Relaxed structures from a DFT study of F on Se's site in free-standing monolayer GaSe

They can include metastable forms and reference structures, such as a clean host or a free molecule. Learned potentials proposed many of the starting structures, and made any amorphous part.

A slab (FGa72Se71, charge +2, net moment 1 μB), relaxed in r2SCAN+rVV10:
144
Lattice="22.5035 0 0 -11.2517 19.4886 0 0 0 21" pbc="T T F"
Se -0.007 2.162 8.026
Se 3.783 2.162 8.132
Se 18.727 2.153 8.125
Se -1.88 5.419 8.14
Se 1.888 5.443 8.132
Se -9.374 18.399 8.142
Se 9.352 18.389 8.126
Se 7.507 2.17 8.181
Se 11.251 2.17 8.187
Se 14.997 2.166 8.178
Se 5.641 5.422 8.176
Se 9.381 5.412 8.204
Se 13.134 5.408 8.214
Se 16.88 5.411 8.191
Se -3.752 8.651 8.199
Se -0.004 8.665 8.169
Se 3.757 8.664 8.181
Se 7.502 8.667 8.204
Se 15.013 8.661 8.234
Se -5.631 11.907 8.206
Se -1.89 11.899 8.207
Se 1.874 11.898 8.211
Se 5.629 11.907 8.188
Se 9.375 11.919 8.213
Se 13.132 11.919 8.234
Se 3.748 15.147 8.21
Se -7.512 15.162 8.2
Se -3.767 15.151 8.207
Se -0.012 15.151 8.247
Se 7.499 15.154 8.18
Se 11.251 15.161 8.192
Se -5.625 18.401 8.17
Se -1.886 18.411 8.21
Se 1.865 18.41 8.208
Se 5.606 18.395 8.161
Se 11.255 8.664 8.25
Ga 1.851 3.234 9.147
Ga 22.486 0.016 9.207
Ga 20.632 3.226 9.208
Ga 7.482 0.01 9.347
Ga 15.006 0.005 9.341
Ga 16.876 3.24 9.332
Ga 5.639 3.26 9.327
Ga -3.744 6.482 9.347
Ga -0.004 6.497 9.302
Ga 3.767 6.502 9.327
Ga 1.874 9.723 9.347
Ga 5.633 16.242 9.341
Ga 9.369 16.243 9.334
Ga -9.385 16.253 9.348
Ga -7.502 19.486 9.302
Ga 7.485 19.48 9.297
Ga 11.242 0.014 9.355
Ga 9.38 3.243 9.358
Ga 13.129 3.234 9.36
Ga 7.509 6.501 9.355
Ga 11.256 6.479 9.365
Ga 15.013 6.484 9.364
Ga -5.607 9.748 9.375
Ga -1.876 9.728 9.355
Ga 5.624 9.749 9.358
Ga 9.364 9.757 9.366
Ga 13.141 9.753 9.371
Ga -7.489 13.007 9.376
Ga -3.762 12.986 9.369
Ga -0.01 12.965 9.356
Ga 3.758 12.977 9.356
Ga 7.491 13 9.361
Ga 11.246 13.007 9.365
Ga -5.64 16.248 9.356
Ga -1.905 16.246 9.356
Ga 1.882 16.245 9.35
Ga 22.424 0.027 11.638
Ga 20.616 3.164 11.639
Ga 2.104 3.381 11.573
Ga 3.733 0.009 11.731
Ga -0.001 6.476 11.731
Ga 7.476 19.474 11.73
Ga 7.472 0.011 11.78
Ga 11.24 0.015 11.79
Ga 15.008 0.005 11.774
Ga 9.378 3.244 11.791
Ga 13.136 3.233 11.792
Ga 16.893 3.239 11.768
Ga 5.649 3.273 11.765
Ga -3.719 6.44 11.784
Ga 3.784 6.504 11.765
Ga 7.514 6.504 11.789
Ga 11.26 6.479 11.802
Ga 15.022 6.48 11.8
Ga -5.599 9.736 11.81
Ga -1.873 9.715 11.787
Ga 1.87 9.713 11.779
Ga 5.624 9.747 11.792
Ga 9.365 9.76 11.803
Ga 13.144 9.754 11.812
Ga -7.495 13.02 11.81
Ga -3.763 12.985 11.801
Ga -0.011 12.961 11.796
Ga 3.757 12.975 11.79
Ga 7.494 13.007 11.793
Ga 11.248 13.017 11.801
Ga -1.909 16.247 11.796
Ga 1.881 16.245 11.791
Ga 5.633 16.243 11.774
Ga -9.409 16.295 11.785
Ga -5.65 16.257 11.788
Ga 9.376 16.258 11.769
F -0.313 1.989 12.156
Se 18.81 2.141 12.902
Se 3.701 2.181 12.905
Se 15.028 2.16 12.947
Se -1.799 5.275 12.892
Se 1.864 5.363 12.905
Se 5.631 5.417 12.947
Se 13.141 5.401 12.949
Se 16.903 5.387 12.948
Se 0.001 8.612 12.937
Se 11.253 8.662 12.924
Se 15.018 8.652 12.946
Se -1.885 11.885 12.948
Se 1.874 11.884 12.932
Se 13.127 11.928 12.947
Se -3.776 15.162 12.948
Se -0.011 15.152 12.902
Se 3.755 15.152 12.926
Se 7.509 15.183 12.948
Se 11.242 15.193 12.95
Se -5.668 18.432 12.937
Se -1.898 18.418 12.933
Se 1.873 18.413 12.927
Se 5.629 18.408 12.931
Se -9.458 18.541 12.893
Se 9.383 18.468 12.904
Se 7.482 2.171 12.951
Se 11.252 2.167 12.963
Se 9.377 5.409 12.952
Se -3.723 8.608 12.956
Se 3.745 8.642 12.951
Se 7.497 8.664 12.953
Se -5.628 11.908 12.974
Se 5.628 11.908 12.964
Se 9.373 11.928 12.951
Se -7.534 15.208 12.957

A slab (FGa72Se71, charge +1), relaxed in r2SCAN+rVV10:
144
Lattice="22.5035 0 0 -11.2517 19.4886 0 0 0 21" pbc="T T F"
Se 0.005 2.163 8.033
Se 3.78 2.152 8.131
Se 18.719 2.161 8.137
Se -1.888 5.446 8.137
Se 1.881 5.421 8.147
Se -9.35 18.388 8.132
Se 9.373 18.398 8.147
Se 7.51 2.163 8.189
Se 11.252 2.166 8.199
Se 14.993 2.167 8.19
Se 5.63 5.415 8.192
Se 9.373 5.416 8.203
Se 13.117 5.418 8.199
Se 16.859 5.425 8.181
Se -3.756 8.669 8.19
Se 0.004 8.671 8.174
Se 3.754 8.655 8.207
Se 7.5 8.663 8.21
Se 11.246 8.666 8.208
Se 14.994 8.669 8.2
Se -5.626 11.91 8.199
Se -1.87 11.907 8.195
Se 1.884 11.907 8.199
Se 5.632 11.907 8.215
Se 9.375 11.911 8.21
Se 13.124 11.912 8.203
Se -3.738 15.149 8.19
Se -7.495 15.152 8.188
Se 0.01 15.153 8.197
Se 3.757 15.153 8.199
Se 7.509 15.159 8.207
Se 11.253 15.155 8.192
Se -5.601 18.392 8.164
Se -1.861 18.401 8.189
Se 1.881 18.403 8.195
Se 5.62 18.399 8.173
Ga 0.018 0.013 9.21
Ga -1.855 3.237 9.151
Ga 1.874 3.227 9.21
Ga 5.634 3.246 9.334
Ga 16.859 3.261 9.329
Ga 0.004 6.506 9.305
Ga 3.753 6.487 9.349
Ga 18.733 6.507 9.33
Ga -1.872 9.745 9.348
Ga -9.37 16.235 9.335
Ga -5.613 16.232 9.342
Ga 9.387 16.245 9.349
Ga -7.476 19.475 9.3
Ga -3.736 19.482 9.342
Ga 3.752 19.486 9.348
Ga 7.496 19.481 9.305
Ga 11.258 -0.002 9.357
Ga 9.379 3.25 9.359
Ga 13.119 3.254 9.359
Ga 7.502 6.498 9.365
Ga 11.243 6.501 9.367
Ga 14.983 6.508 9.356
Ga 1.878 9.745 9.356
Ga 5.628 9.742 9.374
Ga 9.373 9.747 9.373
Ga 13.119 9.75 9.367
Ga 16.869 9.749 9.359
Ga -7.501 12.991 9.36
Ga -3.745 12.989 9.357
Ga 0.007 12.989 9.359
Ga 3.754 12.991 9.367
Ga 7.505 12.993 9.374
Ga 11.251 12.991 9.365
Ga -1.866 16.236 9.354
Ga 1.882 16.237 9.359
Ga 5.627 16.239 9.356
Ga 0.08 0.027 11.641
Ga 1.894 3.165 11.64
Ga 20.392 3.385 11.574
Ga 18.764 0.004 11.733
Ga 0.002 6.485 11.733
Ga -7.467 19.47 11.732
Ga 11.261 -0.002 11.788
Ga 15.014 -0.001 11.78
Ga 5.617 3.245 11.769
Ga 9.371 3.249 11.792
Ga 13.12 3.255 11.791
Ga 16.848 3.274 11.766
Ga 3.729 6.445 11.784
Ga 7.494 6.495 11.797
Ga 11.24 6.501 11.799
Ga 14.978 6.511 11.789
Ga 18.716 6.51 11.766
Ga -1.868 9.736 11.78
Ga 1.875 9.733 11.787
Ga 5.62 9.73 11.807
Ga 9.371 9.748 11.805
Ga 16.869 9.748 11.791
Ga 13.117 9.753 11.799
Ga -7.504 12.998 11.792
Ga -3.744 12.986 11.789
Ga 0.008 12.985 11.792
Ga 3.755 12.99 11.799
Ga 7.511 13.005 11.807
Ga 11.25 13 11.797
Ga -9.377 16.25 11.77
Ga -5.613 16.233 11.774
Ga -1.866 16.235 11.786
Ga 1.886 16.238 11.791
Ga 5.636 16.248 11.787
Ga 9.411 16.286 11.784
Ga -3.738 19.482 11.774
F 0.311 1.985 12.159
Se 3.698 2.14 12.901
Se 7.481 2.158 12.938
Se 15.017 2.168 12.944
Se 18.8 2.18 12.904
Se 1.802 5.278 12.889
Se -1.864 5.367 12.904
Se 5.608 5.392 12.948
Se 16.869 5.419 12.944
Se -3.745 8.649 12.944
Se -0.001 8.62 12.934
Se 3.727 8.614 12.947
Se -1.869 11.894 12.948
Se -7.504 15.18 12.939
Se -3.745 15.154 12.946
Se 7.532 15.203 12.947
Se 11.261 15.185 12.949
Se -5.622 18.404 12.93
Se -1.869 18.404 12.946
Se 1.893 18.409 12.948
Se 5.662 18.428 12.935
Se -9.381 18.465 12.9
Se 9.457 18.538 12.89
Se 11.251 2.164 12.952
Se 9.366 5.409 12.959
Se 13.121 5.416 12.957
Se 7.495 8.655 12.967
Se 11.247 8.665 12.963
Se 14.998 8.667 12.957
Se -5.625 11.912 12.952
Se 1.879 11.894 12.955
Se 5.629 11.908 12.961
Se 9.38 11.919 12.967
Se 13.126 11.922 12.959
Se 0.009 15.153 12.95
Se 3.766 15.163 12.955

A slab (FGa72Se71, net moment 1 μB), relaxed in r2SCAN+rVV10:
144
Lattice="22.5035 0 0 -11.2517 19.4886 0 0 0 21" pbc="T T F"
Se 0.021 2.154 8.013
Se 3.784 2.152 8.139
Se 18.719 2.157 8.108
Se -1.885 5.448 8.108
Se -9.347 18.385 8.139
Se 7.514 2.164 8.195
Se 11.257 2.168 8.216
Se 15.003 2.176 8.22
Se 1.873 5.417 8.171
Se 5.627 5.417 8.203
Se 9.375 5.418 8.219
Se 13.123 5.418 8.226
Se 16.872 5.417 8.239
Se -3.758 8.657 8.221
Se -0.002 8.67 8.206
Se 3.75 8.654 8.223
Se 7.498 8.665 8.226
Se 11.246 8.666 8.228
Se 14.997 8.664 8.226
Se -5.625 11.905 8.216
Se -1.871 11.904 8.215
Se 1.881 11.907 8.215
Se 5.629 11.908 8.234
Se 9.373 11.912 8.226
Se 13.123 11.91 8.219
Se -7.492 15.148 8.195
Se -3.736 15.146 8.202
Se 0.011 15.152 8.212
Se 3.756 15.154 8.215
Se 7.508 15.163 8.223
Se 11.25 15.156 8.203
Se -5.597 18.39 8.172
Se -1.858 18.4 8.202
Se 1.883 18.406 8.215
Se 5.618 18.404 8.206
Se 9.372 18.406 8.17
Ga 0.023 0.034 9.221
Ga -1.858 3.239 9.205
Ga 1.859 3.211 9.222
Ga 18.751 0.031 9.322
Ga 5.633 3.243 9.341
Ga -0.028 6.483 9.323
Ga -9.368 16.238 9.341
Ga -5.613 16.231 9.349
Ga -7.478 19.476 9.306
Ga -3.735 19.483 9.349
Ga 11.262 0.001 9.371
Ga 15.004 0.015 9.374
Ga 9.381 3.248 9.37
Ga 13.133 3.249 9.382
Ga 16.917 3.25 9.388
Ga -3.732 6.462 9.388
Ga 3.741 6.48 9.363
Ga 7.499 6.496 9.377
Ga 11.25 6.498 9.385
Ga 14.996 6.5 9.39
Ga -5.623 9.74 9.383
Ga -1.887 9.736 9.375
Ga 1.87 9.743 9.374
Ga 5.621 9.74 9.389
Ga 9.373 9.747 9.388
Ga 13.125 9.746 9.385
Ga -7.498 12.99 9.37
Ga -3.746 12.984 9.372
Ga 0.004 12.987 9.374
Ga 3.748 12.994 9.383
Ga 7.503 13 9.389
Ga 11.251 12.996 9.377
Ga -1.865 16.235 9.365
Ga 1.882 16.241 9.374
Ga 5.625 16.246 9.374
Ga 9.386 16.258 9.363
Ga 19.905 3.666 11.44
Ga 0.092 0.045 11.651
Ga 1.884 3.145 11.652
Ga -7.469 19.471 11.739
Ga 11.261 0 11.803
Ga 15.008 0.016 11.807
Ga 18.766 0.054 11.755
Ga 5.619 3.242 11.773
Ga 9.368 3.247 11.801
Ga 13.118 3.249 11.814
Ga 16.877 3.251 11.822
Ga 3.711 6.435 11.796
Ga -3.752 6.496 11.822
Ga -0.04 6.458 11.756
Ga 7.488 6.493 11.808
Ga 11.242 6.499 11.816
Ga 14.986 6.506 11.82
Ga -1.885 9.732 11.808
Ga 1.865 9.731 11.803
Ga 5.611 9.728 11.821
Ga 9.368 9.75 11.82
Ga -5.63 9.753 11.815
Ga 13.12 9.753 11.816
Ga -7.504 13.002 11.801
Ga -3.746 12.985 11.804
Ga 0.004 12.986 11.806
Ga 3.749 12.994 11.814
Ga 7.508 13.014 11.821
Ga 11.248 13.007 11.808
Ga -5.614 16.234 11.781
Ga -1.866 16.236 11.797
Ga 1.884 16.241 11.806
Ga -9.373 16.251 11.773
Ga 5.632 16.257 11.803
Ga 9.41 16.307 11.796
Ga -3.738 19.482 11.781
F 0.468 1.895 12.251
Se 3.72 2.14 12.903
Se 7.481 2.157 12.945
Se 1.797 5.269 12.892
Se -0.002 8.621 12.94
Se -7.503 15.18 12.945
Se -9.37 18.447 12.902
Se -5.619 18.402 12.933
Se 5.66 18.428 12.94
Se 9.462 18.547 12.892
Se 11.235 2.164 12.966
Se 14.973 2.164 12.985
Se 18.765 2.16 12.987
Se -1.864 5.406 12.987
Se 5.604 5.391 12.954
Se 9.36 5.409 12.968
Se 13.111 5.416 12.978
Se 16.861 5.424 12.973
Se 3.723 8.61 12.958
Se -3.763 8.688 12.986
Se 7.491 8.655 12.977
Se 11.243 8.667 12.976
Se 14.993 8.675 12.978
Se -5.633 11.926 12.967
Se -1.869 11.903 12.964
Se 1.877 11.897 12.969
Se 5.626 11.91 12.971
Se 9.378 11.923 12.977
Se 13.123 11.927 12.968
Se -3.746 15.157 12.954
Se 0.007 15.155 12.962
Se 3.763 15.164 12.969
Se 7.532 15.209 12.958
Se 11.261 15.189 12.954
Se -1.872 18.403 12.954
Se 1.885 18.405 12.964

A slab (FGa72Se71, net moment 1 μB), relaxed in r2SCAN+rVV10:
144
Lattice="22.5035 0 0 -11.2517 19.4886 0 0 0 21" pbc="T T F"
Se 18.703 2.148 8.066
Se -0.047 2.193 8.07
Se 3.753 2.157 8.141
Se 14.98 2.168 8.147
Se 16.863 5.423 8.133
Se -1.885 5.467 8.065
Se -3.763 8.681 8.147
Se -9.368 18.409 8.142
Se -5.613 18.399 8.148
Se 7.496 2.164 8.158
Se 11.24 2.166 8.157
Se 1.867 5.406 8.159
Se 5.616 5.416 8.173
Se 9.363 5.418 8.169
Se 13.11 5.42 8.153
Se 3.746 8.649 8.191
Se 0.002 8.667 8.159
Se 7.491 8.666 8.183
Se 11.237 8.671 8.171
Se 14.988 8.674 8.153
Se -5.632 11.92 8.157
Se -1.871 11.911 8.162
Se 1.882 11.907 8.173
Se 5.627 11.909 8.194
Se 9.369 11.917 8.183
Se 13.117 11.92 8.169
Se -7.502 15.163 8.158
Se -3.744 15.154 8.159
Se 0.008 15.154 8.167
Se 3.756 15.154 8.173
Se 7.511 15.169 8.191
Se 11.245 15.166 8.174
Se -1.868 18.402 8.159
Se 1.876 18.403 8.162
Se 5.623 18.402 8.159
Se 9.38 18.418 8.159
Ga 0.006 0.059 9.248
Ga 1.828 3.214 9.247
Ga 20.545 3.297 9.233
Ga 11.256 0.002 9.319
Ga 15.001 0.007 9.315
Ga 18.745 0.026 9.298
Ga 5.62 3.245 9.316
Ga 9.37 3.249 9.321
Ga 16.873 3.249 9.283
Ga 13.115 3.254 9.313
Ga -3.753 6.5 9.283
Ga -0.026 6.491 9.298
Ga 3.733 6.477 9.341
Ga 7.491 6.497 9.335
Ga 11.242 6.502 9.324
Ga 14.992 6.503 9.304
Ga -1.881 9.742 9.315
Ga 1.868 9.744 9.335
Ga 5.617 9.741 9.35
Ga 9.367 9.75 9.34
Ga 13.118 9.751 9.324
Ga 16.867 9.753 9.314
Ga -7.504 12.999 9.321
Ga -3.749 12.989 9.32
Ga 0.003 12.989 9.328
Ga 3.748 12.995 9.342
Ga 7.501 13.002 9.35
Ga 11.246 13.001 9.336
Ga -9.376 16.248 9.317
Ga -5.619 16.237 9.314
Ga -1.869 16.238 9.321
Ga 1.88 16.241 9.328
Ga 5.623 16.248 9.335
Ga 9.384 16.266 9.341
Ga -7.488 19.482 9.303
Ga -3.744 19.485 9.314
Ga 0.105 0.034 11.68
Ga 15.013 0.013 11.747
Ga 18.766 0.053 11.731
Ga 1.899 3.141 11.679
Ga -1.85 3.233 11.677
Ga 5.635 3.241 11.748
Ga 13.122 3.253 11.744
Ga 16.886 3.255 11.717
Ga -0.039 6.458 11.731
Ga 14.993 6.502 11.735
Ga 18.752 6.486 11.717
Ga -1.88 9.73 11.747
Ga 16.872 9.747 11.745
Ga -9.365 16.237 11.748
Ga -5.612 16.231 11.746
Ga -7.466 19.469 11.736
Ga -3.734 19.482 11.746
Ga 11.263 0.002 11.751
Ga 9.377 3.247 11.752
Ga 3.709 6.436 11.775
Ga 7.489 6.495 11.767
Ga 11.243 6.5 11.756
Ga 1.863 9.73 11.764
Ga 5.611 9.73 11.782
Ga 9.367 9.75 11.772
Ga 13.12 9.75 11.756
Ga -7.5 12.993 11.752
Ga -3.746 12.983 11.751
Ga 0.004 12.984 11.76
Ga 3.749 12.994 11.773
Ga 7.506 13.014 11.782
Ga 11.247 13.005 11.767
Ga -1.865 16.235 11.753
Ga 1.884 16.242 11.76
Ga 5.633 16.259 11.764
Ga 9.408 16.308 11.776
F 0.633 1.801 12.398
Se 3.761 2.143 12.898
Se 7.504 2.157 12.909
Se 11.251 2.167 12.911
Se 15.003 2.179 12.893
Se 18.76 2.2 12.886
Se 1.798 5.286 12.888
Se -1.901 5.39 12.886
Se 5.613 5.395 12.923
Se 9.369 5.411 12.917
Se 13.122 5.419 12.905
Se 16.872 5.417 12.877
Se -0.009 8.626 12.902
Se 3.723 8.618 12.924
Se -3.762 8.655 12.893
Se 7.494 8.657 12.934
Se 11.247 8.665 12.92
Se 14.996 8.664 12.905
Se -5.627 11.91 12.911
Se -1.873 11.896 12.912
Se 1.874 11.898 12.926
Se 5.624 11.911 12.932
Se 9.377 11.919 12.935
Se 13.126 11.918 12.917
Se -3.741 15.149 12.91
Se -7.492 15.161 12.91
Se 0.008 15.154 12.916
Se 3.76 15.165 12.926
Se 7.525 15.204 12.924
Se 11.262 15.179 12.924
Se -9.352 18.41 12.898
Se -5.604 18.394 12.908
Se -1.863 18.403 12.91
Se 1.889 18.412 12.912
Se 5.652 18.432 12.902
Se 9.449 18.537 12.889

A slab (FGa72Se71, net moment 1 μB), relaxed in HSE06:
144
Lattice="22.6561 0 0 -11.328 19.6207 0 0 0 21" pbc="T T F"
Se 0.019 2.169 8.017
Se 3.811 2.164 8.126
Se 18.84 2.17 8.09
Se -1.899 5.49 8.091
Se -9.408 18.509 8.126
Se 7.565 2.177 8.181
Se 11.332 2.181 8.197
Se 15.104 2.19 8.202
Se 1.886 5.452 8.16
Se 5.665 5.452 8.19
Se 9.437 5.453 8.201
Se 13.21 5.454 8.206
Se 16.984 5.455 8.216
Se -3.784 8.715 8.203
Se -0.001 8.726 8.193
Se 3.775 8.711 8.208
Se 7.548 8.722 8.209
Se 11.321 8.724 8.208
Se 15.098 8.724 8.206
Se -5.663 11.986 8.197
Se -1.882 11.983 8.198
Se 1.895 11.986 8.199
Se 5.668 11.988 8.217
Se 9.436 11.993 8.209
Se 13.212 11.991 8.2
Se -3.761 15.248 8.185
Se -7.542 15.251 8.179
Se 0.012 15.254 8.196
Se 3.783 15.257 8.199
Se 7.56 15.266 8.208
Se 11.327 15.259 8.189
Se -5.634 18.514 8.158
Se -1.87 18.524 8.186
Se 1.897 18.53 8.198
Se 5.658 18.529 8.191
Se 9.438 18.532 8.158
Ga 0.025 0.027 9.204
Ga 1.878 3.234 9.205
Ga -1.886 3.269 9.18
Ga 11.339 0 9.347
Ga 18.877 0.031 9.302
Ga 5.673 3.264 9.321
Ga 9.446 3.269 9.346
Ga -0.028 6.526 9.305
Ga 3.767 6.524 9.345
Ga -7.548 13.076 9.345
Ga -3.77 13.071 9.347
Ga -9.43 16.347 9.319
Ga -5.649 16.34 9.327
Ga -1.877 16.344 9.342
Ga 9.45 16.367 9.343
Ga -7.526 19.606 9.287
Ga -3.759 19.613 9.327
Ga 15.106 0.017 9.35
Ga 13.222 3.27 9.356
Ga 17.031 3.277 9.364
Ga 7.55 6.54 9.354
Ga 11.325 6.542 9.358
Ga 15.096 6.545 9.363
Ga 18.893 6.503 9.365
Ga -5.661 9.806 9.356
Ga -1.901 9.8 9.351
Ga 1.883 9.807 9.353
Ga 5.659 9.806 9.366
Ga 9.436 9.813 9.363
Ga 13.213 9.812 9.358
Ga 0.004 13.074 9.351
Ga 3.775 13.081 9.36
Ga 7.554 13.088 9.365
Ga 11.328 13.083 9.353
Ga 1.896 16.35 9.351
Ga 5.664 16.357 9.352
Ga 20.012 3.709 11.431
Ga 0.105 0.028 11.657
Ga 1.914 3.163 11.658
Ga -7.514 19.599 11.746
Ga 11.339 -0.001 11.804
Ga 15.111 0.016 11.808
Ga 18.896 0.057 11.76
Ga 5.663 3.262 11.779
Ga 9.433 3.268 11.802
Ga 13.205 3.27 11.813
Ga 16.985 3.275 11.822
Ga -0.041 6.498 11.763
Ga 3.737 6.479 11.803
Ga 7.539 6.536 11.81
Ga 11.318 6.543 11.815
Ga 18.873 6.543 11.822
Ga 15.087 6.551 11.818
Ga -5.669 9.82 11.813
Ga -1.898 9.796 11.809
Ga 1.877 9.795 11.806
Ga 5.649 9.793 11.823
Ga 9.432 9.815 11.819
Ga 13.209 9.818 11.814
Ga -7.553 13.088 11.801
Ga -3.77 13.072 11.804
Ga 0.005 13.072 11.807
Ga 3.775 13.081 11.816
Ga 7.559 13.102 11.822
Ga 11.325 13.094 11.809
Ga -5.65 16.341 11.783
Ga -1.877 16.345 11.798
Ga -9.433 16.356 11.777
Ga 1.898 16.35 11.807
Ga 5.672 16.368 11.805
Ga 9.474 16.415 11.801
Ga -3.76 19.613 11.783
F 0.499 1.894 12.233
Se 3.757 2.151 12.907
Se 7.537 2.17 12.942
Se 1.813 5.304 12.891
Se -0.002 8.678 12.937
Se -7.551 15.279 12.941
Se -3.769 15.258 12.948
Se -5.651 18.523 12.93
Se -1.882 18.526 12.949
Se -9.425 18.562 12.906
Se 5.7 18.554 12.936
Se 9.528 18.669 12.89
Se 11.312 2.178 12.96
Se 15.071 2.179 12.98
Se 18.883 2.18 12.98
Se -1.887 5.448 12.983
Se 5.644 5.426 12.952
Se 9.425 5.445 12.961
Se 13.2 5.453 12.968
Se 16.972 5.462 12.967
Se -3.791 8.749 12.98
Se 3.749 8.67 12.956
Se 7.543 8.714 12.971
Se 11.319 8.726 12.968
Se 15.094 8.734 12.968
Se -5.67 12.006 12.96
Se -1.881 11.982 12.958
Se 1.89 11.977 12.964
Se 5.665 11.99 12.965
Se 9.442 12.002 12.97
Se 13.213 12.006 12.961
Se 0.008 15.256 12.956
Se 3.789 15.266 12.964
Se 7.583 15.309 12.954
Se 11.339 15.29 12.95
Se 1.899 18.529 12.958

A slab (FGa72Se71, charge -1), relaxed in r2SCAN+rVV10:
144
Lattice="22.5035 0 0 -11.2517 19.4886 0 0 0 21" pbc="T T F"
Se -0.034 2.129 8.083
Se -3.75 8.674 8.137
Se 14.986 8.663 8.148
Se -5.614 11.906 8.131
Se 13.118 11.905 8.141
Se -7.471 15.136 8.122
Se -3.718 15.148 8.147
Se 11.253 15.155 8.135
Se -9.309 18.375 8.052
Se -5.594 18.393 8.149
Se 9.365 18.396 8.07
Se 3.711 2.144 8.195
Se 7.478 2.159 8.191
Se 11.241 2.165 8.181
Se 14.999 2.173 8.174
Se 18.753 2.191 8.167
Se -1.885 5.425 8.168
Se 1.845 5.372 8.222
Se 5.589 5.39 8.198
Se 9.345 5.403 8.186
Se 13.1 5.412 8.167
Se 16.855 5.42 8.152
Se 3.737 8.628 8.202
Se 7.476 8.642 8.194
Se 0.006 8.653 8.17
Se 11.226 8.653 8.168
Se -1.854 11.904 8.16
Se 1.892 11.901 8.178
Se 5.627 11.894 8.192
Se 9.363 11.899 8.167
Se 0.028 15.155 8.167
Se 3.77 15.157 8.171
Se 7.513 15.154 8.176
Se -1.85 18.403 8.165
Se 1.897 18.41 8.174
Se 5.641 18.416 8.162
Ga 15.027 0.006 9.33
Ga 18.796 0.008 9.294
Ga -1.826 3.232 9.296
Ga 9.353 3.236 9.344
Ga 13.119 3.248 9.332
Ga 16.881 3.26 9.326
Ga 11.223 6.489 9.332
Ga 14.982 6.5 9.312
Ga 18.736 6.51 9.301
Ga -5.629 9.746 9.294
Ga -1.867 9.734 9.318
Ga 1.871 9.732 9.347
Ga 9.353 9.737 9.334
Ga 13.109 9.746 9.309
Ga -7.494 12.984 9.288
Ga -3.738 12.983 9.303
Ga 0.018 12.988 9.326
Ga 3.759 12.994 9.34
Ga 7.502 12.996 9.339
Ga 11.246 12.999 9.303
Ga -9.352 16.25 9.258
Ga -5.606 16.228 9.295
Ga -1.853 16.236 9.319
Ga 1.899 16.242 9.33
Ga 5.645 16.252 9.326
Ga 9.396 16.284 9.298
Ga 11.285 19.409 9.275
Ga -7.496 19.454 9.317
Ga -3.738 19.473 9.327
Ga 0.017 19.485 9.333
Ga 1.789 3.191 9.41
Ga 5.573 3.218 9.357
Ga -0.013 6.492 9.365
Ga 3.71 6.457 9.387
Ga 7.458 6.47 9.353
Ga 5.601 9.725 9.356
Ga 18.86 0.048 11.727
Ga 0.33 0.25 11.685
Ga -1.946 3.429 11.735
Ga 14.972 6.507 11.743
Ga 18.697 6.572 11.727
Ga 13.105 9.752 11.739
Ga 16.861 9.767 11.725
Ga -7.493 12.985 11.718
Ga -3.735 12.98 11.734
Ga 11.243 13.01 11.733
Ga -9.339 16.231 11.69
Ga -5.596 16.214 11.727
Ga 9.459 16.386 11.733
Ga 15.055 0.013 11.761
Ga 1.452 2.571 11.776
Ga 5.528 3.204 11.788
Ga 9.346 3.232 11.775
Ga 13.123 3.25 11.763
Ga 16.887 3.276 11.758
Ga 3.627 6.376 11.818
Ga 0.018 6.456 11.799
Ga 7.442 6.463 11.785
Ga 11.217 6.49 11.763
Ga -1.863 9.735 11.751
Ga 1.872 9.73 11.78
Ga 5.591 9.719 11.788
Ga 9.349 9.741 11.765
Ga 0.022 12.99 11.757
Ga 3.768 13.003 11.771
Ga 7.519 13.028 11.77
Ga -1.847 16.235 11.75
Ga 1.911 16.246 11.762
Ga 5.671 16.272 11.756
Ga -7.45 19.427 11.764
Ga -3.724 19.471 11.757
Ga 0.031 19.485 11.764
F -0.393 2.998 12.699
Se 9.57 18.598 12.828
Se 3.676 2.08 12.923
Se 7.47 2.141 12.919
Se 11.25 2.162 12.922
Se 15.015 2.181 12.916
Se 18.786 2.209 12.905
Se 1.781 5.204 12.86
Se 5.578 5.372 12.948
Se 9.349 5.402 12.928
Se 13.106 5.421 12.915
Se 16.848 5.448 12.903
Se -1.976 5.54 12.923
Se 3.719 8.612 12.934
Se 7.482 8.645 12.931
Se -3.783 8.714 12.902
Se -0.005 8.66 12.929
Se 11.237 8.663 12.911
Se 14.987 8.679 12.89
Se -5.626 11.917 12.891
Se -1.863 11.908 12.901
Se 1.892 11.914 12.924
Se 5.64 11.917 12.924
Se 9.383 11.916 12.915
Se 13.124 11.921 12.885
Se -7.476 15.131 12.871
Se -3.722 15.138 12.895
Se 0.03 15.159 12.913
Se 3.793 15.178 12.92
Se 7.573 15.228 12.889
Se 11.278 15.181 12.868
Se -9.303 18.32 12.898
Se -5.567 18.354 12.912
Se -1.839 18.395 12.917
Se 1.921 18.414 12.917
Se 5.71 18.446 12.896
